Relaxed surfaces of ZnSnGa2N4 (I-42m)

Miller indices refer to the conventional cell with roughly a = 4.6 Å, c = 9.2 Å. A slab's termination, or an adsorbate's site, needn't be the most stable one. Unless it was free, the lattice is the bulk crystal's, which may come from another functional.

A (110) slab (8 Ga, 16 N, 4 Sn and 4 Zn atoms), relaxed in r2SCAN with the first 16 atoms held:
32
Lattice="5.6879 0 0 -1.9554 5.3412 0 0 0 25.6981" pbc="T T F"
Ga 2.844 0 10.413
N 2.883 1.96 10.398
Ga -0.978 2.671 10.413
N -0.939 4.631 10.428
Zn 0 0 12.042
N -0.092 2.034 12.042
Sn 1.866 2.671 12.042
N 1.791 4.729 12.042
Ga 2.844 0 13.671
N 2.883 1.96 13.686
Ga -0.978 2.671 13.671
N -0.939 4.631 13.656
Sn 0 0 15.3
N -0.075 2.058 15.3
Zn 1.866 2.671 15.3
N 1.774 4.704 15.3
N 2.908 1.943 7.05
N -0.91 4.61 7.138
Ga 2.687 0.152 7.376
Ga 4.514 2.766 7.376
Zn 1.88 2.661 8.666
Sn 5.678 0.007 8.758
N -0.044 2.056 8.782
N 1.787 4.675 8.782
N 2.905 1.945 16.961
Ga -0.973 2.676 16.964
N -0.934 4.628 16.964
Ga 0.885 5.335 16.964
Zn 5.516 0.12 18.364
Sn 1.712 2.779 18.422
N -0.103 2.012 18.56
N 1.808 4.746 18.56

A (102) slab (14 Ga, 28 N, 7 Sn and 7 Zn atoms), relaxed in r2SCAN:
56
Lattice="4.6076 0 0 0 13.1099 0 0 0 24.2322" pbc="T T F"
N 3.51 1.602 7.083
N 3.453 5.009 7.236
N 3.608 8.196 7.173
N 3.415 11.565 7.198
Sn 4.479 3.291 7.339
Zn 4.394 9.952 7.355
Ga 4.384 13.09 7.412
Ga 4.431 6.591 7.484
N 1.191 0.034 8.76
Zn 2.327 1.68 8.803
N 1.216 6.539 8.794
Sn 2.326 8.292 8.761
Ga 2.317 11.529 8.754
N 1.216 3.372 8.895
Ga 2.324 4.96 8.852
N 1.157 9.966 8.867
N 3.513 4.943 10.421
N 3.457 11.489 10.428
Sn 0.031 0.058 10.492
N 3.473 1.771 10.518
Ga 0.026 3.337 10.507
Zn 0.022 6.662 10.495
N 3.474 8.317 10.521
Ga 0.015 9.913 10.468
N 1.188 9.882 12.046
Ga 2.34 1.72 12.13
N 1.182 3.313 12.074
Sn 2.343 5.013 12.116
Ga 2.34 8.306 12.102
Zn 2.338 11.568 12.116
N 1.188 0.144 12.186
N 1.182 6.713 12.158
N 3.474 1.709 13.712
Zn 0.022 3.364 13.737
Ga 0.026 6.689 13.725
N 3.473 8.255 13.715
Sn 0.031 9.968 13.74
Ga 0.015 0.113 13.764
N 3.513 5.082 13.811
N 3.457 11.647 13.804
N 1.216 6.654 15.337
N 1.157 0.06 15.365
N 1.216 3.487 15.438
Ga 2.324 5.066 15.38
Zn 2.327 8.346 15.429
Sn 2.326 1.734 15.471
N 1.191 9.992 15.472
Ga 2.317 11.607 15.479
Ga 4.431 3.435 16.748
Ga 4.384 10.045 16.82
Zn 4.394 0.074 16.877
Sn 4.479 6.735 16.893
N 3.453 5.017 16.996
N 3.415 11.571 17.034
N 3.608 1.83 17.06
N 3.51 8.424 17.149

A (112) slab (8 Ga, 16 N, 4 Sn and 4 Zn atoms), relaxed in r2SCAN with the first 16 atoms held:
32
Lattice="5.6879 0 0 0 6.5161 0 0 0 23.0025" pbc="T T F"
N 0.939 1.614 9.811
N 0.939 4.902 9.811
N 3.897 0 9.909
N 3.914 3.258 9.884
Zn 1.955 0 10.521
Ga 4.799 1.629 10.521
Sn 1.955 3.258 10.521
Ga 4.799 4.887 10.521
N 4.76 1.644 12.481
N 4.76 4.872 12.481
N 2.048 0 12.555
N 2.031 3.258 12.579
Sn 0.089 0 13.192
Ga 2.933 1.629 13.192
Zn 0.089 3.258 13.192
Ga 2.933 4.887 13.192
N 0.1 0 7.285
N 2.799 1.675 7.308
N 2.799 4.841 7.308
N 0.063 3.258 7.415
Zn 3.848 3.258 7.49
Sn 3.828 0 7.759
Ga 0.97 1.617 7.756
Ga 0.97 4.9 7.756
N 2.912 1.663 15.227
N 2.912 4.853 15.227
N 0.13 0 15.43
N 0.1 3.258 15.442
Zn 3.834 0 15.6
Ga 1.077 1.661 15.594
Ga 1.077 4.855 15.594
Sn 3.82 3.258 16.418

A (112) slab (8 Ga, 16 N, 4 Sn and 4 Zn atoms), relaxed in r2SCAN with the first 16 atoms held:
32
Lattice="5.6879 0 0 0 6.5161 0 0 0 23.0025" pbc="T T F"
N 0.939 1.614 9.811
N 0.939 4.902 9.811
N 3.897 0 9.909
N 3.914 3.258 9.884
Zn 1.955 0 10.521
Ga 4.799 1.629 10.521
Sn 1.955 3.258 10.521
Ga 4.799 4.887 10.521
N 4.76 1.644 12.481
N 4.76 4.872 12.481
N 2.048 0 12.555
N 2.031 3.258 12.579
Sn 0.089 0 13.192
Ga 2.933 1.629 13.192
Zn 0.089 3.258 13.192
Ga 2.933 4.887 13.192
N 0.111 0 7.286
N 2.812 1.679 7.342
N 2.812 4.837 7.342
N 0.072 3.258 7.436
Zn 3.859 3.258 7.621
Ga 0.98 1.619 7.748
Ga 0.98 4.897 7.748
Sn 3.84 0 7.751
N 2.912 1.663 15.226
N 2.912 4.853 15.226
N 0.129 0 15.428
N 0.101 3.258 15.441
Zn 3.833 0 15.598
Ga 1.077 1.661 15.595
Ga 1.077 4.855 15.595
Sn 3.821 3.258 16.417

A (111) slab (14 Ga, 28 N, 7 Sn and 7 Zn atoms), relaxed in r2SCAN with the first 20 atoms held:
56
Lattice="6.5161 0 0 -3.2581 9.8775 0 0 0 24.6499" pbc="T T F"
Ga 1.629 2.738 10.589
Ga 4.887 2.738 10.589
N -1.644 8.706 10.949
N 1.644 8.706 10.949
Zn 0 0 11.358
Sn 3.258 0 11.358
N 0 6.115 11.754
N 3.258 6.105 11.782
Ga -1.629 7.139 12.127
Ga 1.629 7.139 12.127
N 1.644 3.23 12.487
N 4.872 3.23 12.487
Sn 0 4.401 12.896
Zn 3.258 4.401 12.896
N 0 0.639 13.291
N 3.258 0.629 13.32
Ga 1.629 1.663 13.665
Ga 4.887 1.663 13.665
N -1.614 7.632 14.025
N 1.614 7.632 14.025
N 3.258 2.899 7.1
N 0 2.842 7.198
Zn 3.258 1.029 7.736
Ga 1.65 3.537 7.7
Ga 4.867 3.537 7.7
N -1.57 9.856 8.011
N 1.57 9.856 8.011
Sn 0 1.037 8.236
N 3.258 7.246 8.675
N 0 7.242 8.883
Ga -1.631 8.213 8.936
Ga 1.631 8.213 8.936
N 1.615 4.344 9.459
N 4.901 4.344 9.459
Zn 0 5.516 9.719
Sn 3.258 5.555 9.749
N 0 1.72 10.271
N 3.258 1.751 10.313
Zn 0 8.737 14.178
Sn 3.258 8.787 14.364
N 0 5.024 14.913
N 3.258 4.977 14.916
Ga -1.66 6.013 15.213
Ga 1.66 6.013 15.213
N 1.657 2.199 15.59
N 4.86 2.199 15.59
Zn 0 3.233 15.694
Ga 1.636 0.583 16.492
Ga 4.88 0.583 16.492
Sn 3.258 3.465 16.469
N 3.258 9.464 16.488
N 0 9.623 16.938
N -1.667 6.605 17.077
N 1.667 6.605 17.077
Zn 3.258 7.585 17.25
Sn 0 7.592 17.326
